Relaxed structures from a DFT study of interstitial O next to interstitial O in SiO2 (P3221)

They can include metastable forms, forms that only their symmetry keeps from distorting, and reference structures, such as a clean host or a free molecule. Many lattices were held, and may come from another functional. Learned potentials proposed many of the starting structures, and made any amorphous part.

A supercell with the defect (50 O and 24 Si atoms, charge +1, net moment 1 μB), relaxed in r2SCAN:
74
Lattice="0 -8.5203 -5.416 0 8.5203 -5.416 9.8384 0 -5.416" pbc="T T T"
O 8.272 0.599 -13.864
O 6.306 -1.086 -13.337
O 8.888 3.087 -13.315
Si 7.288 0.019 -12.697
Si 9.66 -4.25 -12.621
Si 9.743 4.247 -12.605
O 6.381 1.204 -12.078
O 8.649 5.241 -11.975
O 8.747 -3.157 -11.875
O 3.451 -0.731 -11.552
O 8.168 -0.621 -11.503
O 5.615 3.62 -11.378
Si 3.707 -2.15 -10.845
Si 8.677 -1.968 -10.778
Si 6.211 2.228 -10.843
Si 8.506 6.355 -10.844
O 7.82 -6.041 -10.251
O 5.197 -2.063 -10.273
O 7.646 2.526 -10.165
O 2.898 2.801 -10.007
O 2.617 -2.434 -9.698
O 5.226 1.606 -9.712
O 0.464 1.823 -9.716
O 7.689 -2.405 -9.571
O 7.569 5.891 -9.637
Si 8.803 -6.523 -9.058
Si 1.152 -2.216 -9.073
Si 6.174 -2.318 -9.037
Si 3.836 1.96 -8.97
Si 8.634 2.007 -9.017
Si 6.122 6.284 -9.034
O 3.104 0.604 -8.502
O 0.633 -3.604 -8.439
O 8.038 0.598 -8.398
O 5.51 4.949 -8.386
O 5.788 -3.664 -8.252
O 5.983 -1.043 -8.038
O 3.824 -5.378 -7.87
O 1.217 -1.097 -7.911
O 8.733 3.075 -7.798
O 4.033 2.889 -7.68
Si 2.215 0.009 -7.28
Si 6.974 -0.027 -7.318
Si 4.752 -4.263 -7.165
Si 4.775 4.215 -7.16
O 9.736 0.782 -6.887
O 3.787 -3.118 -6.574
O 1.318 1.156 -6.583
O 6.26 1.19 -6.57
O 1.916 -7.225 -6.463
O 3.658 5.18 -6.514
O 7.789 -0.902 -6.196
O 3.187 -0.613 -6.151
O 0.884 -4.838 -6.124
O 5.879 3.758 -6.063
O 0.808 3.646 -5.998
O 9.293 0.508 -5.845
Si 1.55 -6.075 -5.362
Si 3.723 -1.961 -5.449
Si 1.294 2.235 -5.381
Si 6.32 2.345 -5.429
O 5.189 -1.698 -4.823
O 2.763 2.435 -4.754
O 0.118 6.769 -4.835
O 0.283 -1.678 -4.702
O 2.751 -2.413 -4.241
O 0.268 1.743 -4.212
O 5.325 1.918 -4.245
Si 1.32 -2.148 -3.559
Si 3.847 2.037 -3.631
O 3.482 0.587 -3.02
O 0.823 -3.512 -2.856
O 1.458 -0.975 -2.43
Si 2.587 0.019 -1.825

A supercell with the defect (50 O and 24 Si atoms, charge +1, net moment 1 μB), relaxed in HSE06:
74
Lattice="0 -8.5203 -5.416 0 8.5203 -5.416 9.8384 0 -5.416" pbc="T T T"
O 8.291 0.619 -13.841
O 6.331 -1.073 -13.353
O 8.897 3.122 -13.355
Si 7.306 0.02 -12.692
Si 9.681 -4.255 -12.617
Si 9.747 4.258 -12.612
O 6.4 1.192 -12.06
O 8.656 5.252 -11.982
O 8.777 -3.171 -11.857
O 3.484 -0.755 -11.578
O 8.179 -0.641 -11.511
O 5.595 3.596 -11.384
Si 3.706 -2.163 -10.843
Si 8.683 -1.979 -10.773
Si 6.196 2.217 -10.837
Si 8.492 6.35 -10.845
O 7.809 -6.07 -10.257
O 5.181 -2.082 -10.246
O 7.611 2.536 -10.134
O 2.883 2.802 -9.987
O 2.593 -2.416 -9.718
O 5.2 1.588 -9.727
O 0.448 1.811 -9.745
O 7.538 5.876 -9.662
O 7.682 -2.412 -9.582
Si 8.805 -6.516 -9.066
Si 1.141 -2.211 -9.071
Si 6.178 -2.324 -9.029
Si 3.829 1.959 -8.968
Si 8.619 2.013 -9.011
Si 6.111 6.299 -9.037
O 3.093 0.613 -8.492
O 0.642 -3.599 -8.432
O 8.04 0.612 -8.37
O 5.489 4.98 -8.379
O 5.81 -3.664 -8.232
O 6 -1.049 -8.036
O 3.813 -5.345 -7.891
O 1.214 -1.093 -7.914
O 8.753 3.076 -7.797
O 4.055 2.887 -7.687
Si 2.207 0.009 -7.28
Si 6.972 -0.027 -7.311
Si 4.755 -4.26 -7.167
Si 4.784 4.214 -7.162
O 9.756 0.754 -6.891
O 3.806 -3.109 -6.572
O 1.311 1.149 -6.58
O 6.244 1.174 -6.561
O 3.665 5.149 -6.487
O 1.928 -7.249 -6.444
O 7.806 -0.886 -6.189
O 3.177 -0.617 -6.158
O 0.908 -4.856 -6.14
O 5.908 3.753 -6.092
O 0.789 3.634 -6.006
O 9.324 0.475 -5.874
Si 3.721 -1.955 -5.453
Si 1.556 -6.088 -5.361
Si 1.271 2.229 -5.384
Si 6.314 2.342 -5.439
O 5.174 -1.673 -4.814
O 0.09 6.767 -4.815
O 0.274 -1.675 -4.679
O 2.73 2.43 -4.742
O 2.744 -2.413 -4.256
O 5.302 1.952 -4.263
O 0.235 1.738 -4.231
Si 1.329 -2.137 -3.555
Si 3.833 2.059 -3.636
O 3.504 0.613 -3.007
O 0.846 -3.49 -2.832
O 1.485 -0.958 -2.441
Si 2.616 0.021 -1.823

A supercell with the defect (50 O and 24 Si atoms, charge +1, net moment 1 μB), relaxed in PBEsol:
74
Lattice="0 -8.5203 -5.416 0 8.5203 -5.416 9.8384 0 -5.416" pbc="T T T"
O 8.262 0.576 -13.886
O 6.288 -1.103 -13.314
O 8.872 3.067 -13.301
Si 7.276 0.021 -12.698
Si 9.652 -4.246 -12.617
Si 9.733 4.245 -12.609
O 6.362 1.22 -12.096
O 8.63 5.259 -12.002
O 8.723 -3.137 -11.898
O 3.442 -0.696 -11.522
O 8.164 -0.591 -11.484
O 5.618 3.644 -11.355
Si 3.711 -2.136 -10.843
Si 8.681 -1.956 -10.78
Si 6.216 2.236 -10.839
Si 8.509 6.357 -10.84
O 7.835 -6.029 -10.272
O 5.221 -2.054 -10.298
O 7.668 2.529 -10.174
O 2.914 2.808 -10.019
O 2.642 -2.441 -9.672
O 5.244 1.598 -9.694
O 0.478 1.803 -9.71
O 7.712 -2.41 -9.554
O 7.589 5.872 -9.616
Si 8.803 -6.535 -9.065
Si 1.159 -2.224 -9.068
Si 6.181 -2.326 -9.04
Si 3.838 1.954 -8.967
Si 8.644 1.997 -9.01
Si 6.125 6.274 -9.033
O 0.636 -3.627 -8.452
O 3.1 0.585 -8.518
O 8.047 0.574 -8.403
O 5.5 4.924 -8.409
O 5.792 -3.69 -8.272
O 5.967 -1.056 -8.025
O 1.198 -1.107 -7.89
O 3.815 -5.397 -7.849
O 8.721 3.064 -7.778
O 4.009 2.876 -7.657
Si 2.207 0.011 -7.278
Si 6.966 -0.026 -7.315
Si 4.751 -4.264 -7.164
Si 4.76 4.218 -7.16
O 9.739 0.773 -6.89
O 3.777 -3.104 -6.596
O 1.304 1.174 -6.599
O 6.238 1.208 -6.593
O 1.902 -7.194 -6.503
O 3.636 5.202 -6.533
O 7.771 -0.884 -6.161
O 0.877 -4.802 -6.095
O 3.186 -0.59 -6.133
O 0.799 3.67 -5.978
O 5.87 3.782 -6.048
O 9.294 0.496 -5.838
Si 3.731 -1.954 -5.451
Si 1.549 -6.066 -5.364
Si 1.297 2.247 -5.379
Si 6.319 2.353 -5.434
O 5.213 -1.688 -4.84
O 2.782 2.454 -4.769
O 0.137 6.77 -4.848
O 0.305 -1.668 -4.724
O 2.775 -2.426 -4.226
O 0.29 1.733 -4.193
O 5.345 1.905 -4.229
Si 1.326 -2.159 -3.564
Si 3.852 2.029 -3.63
O 3.48 0.561 -3.044
O 0.821 -3.538 -2.881
O 1.444 -0.993 -2.414
Si 2.577 0.021 -1.829

A supercell with the defect (50 O and 24 Si atoms, charge +1, net moment 1 μB), relaxed in RPBE:
74
Lattice="0 -8.5203 -5.416 0 8.5203 -5.416 9.8384 0 -5.416" pbc="T T T"
O 8.246 0.559 -13.896
O 6.274 -1.129 -13.289
O 8.836 3.055 -13.273
Si 7.26 0.018 -12.692
Si 9.647 -4.239 -12.622
Si 9.721 4.241 -12.613
O 6.332 1.223 -12.107
O 8.618 5.267 -12.015
O 8.719 -3.108 -11.923
O 3.455 -0.664 -11.494
O 8.16 -0.564 -11.463
O 5.611 3.663 -11.357
Si 3.731 -2.123 -10.845
Si 8.693 -1.942 -10.78
Si 6.209 2.247 -10.847
Si 8.519 6.354 -10.835
O 7.837 -6.012 -10.271
O 5.257 -2.043 -10.326
O 7.676 2.544 -10.201
O 2.917 2.833 -10.011
O 2.68 -2.453 -9.655
O 5.25 1.605 -9.684
O 0.485 1.813 -9.679
O 7.614 5.863 -9.595
O 7.739 -2.42 -9.541
Si 8.792 -6.537 -9.055
Si 1.183 -2.241 -9.067
Si 6.195 -2.333 -9.049
Si 3.833 1.957 -8.961
Si 8.635 2.003 -9.02
Si 6.134 6.256 -9.028
O 0.662 -3.656 -8.46
O 3.099 0.574 -8.528
O 8.025 0.571 -8.423
O 5.511 4.887 -8.427
O 5.795 -3.71 -8.298
O 5.953 -1.069 -8.022
O 3.794 -5.395 -7.853
O 1.201 -1.127 -7.878
O 8.696 3.077 -7.784
O 3.983 2.871 -7.635
Si 2.206 0.008 -7.275
Si 6.953 -0.029 -7.316
Si 4.742 -4.259 -7.179
Si 4.752 4.217 -7.162
O 9.739 0.772 -6.898
O 3.768 -3.084 -6.623
O 1.283 1.172 -6.608
O 6.221 1.209 -6.594
O 3.633 5.231 -6.558
O 1.913 -7.173 -6.501
O 0.861 -4.786 -6.076
O 7.755 -0.886 -6.148
O 3.195 -0.568 -6.116
O 0.801 3.682 -5.978
O 5.859 3.791 -6.035
O 9.301 0.493 -5.836
Si 3.738 -1.949 -5.453
Si 1.546 -6.051 -5.351
Si 1.295 2.248 -5.383
Si 6.315 2.355 -5.428
O 0.165 6.756 -4.86
O 5.228 -1.693 -4.842
O 2.791 2.458 -4.787
O 0.325 -1.647 -4.731
O 2.788 -2.445 -4.225
O 0.295 1.73 -4.185
O 5.353 1.889 -4.213
Si 1.334 -2.17 -3.563
Si 3.848 2.023 -3.634
O 3.47 0.547 -3.055
O 0.81 -3.564 -2.909
O 1.454 -1.022 -2.386
Si 2.579 0.022 -1.819
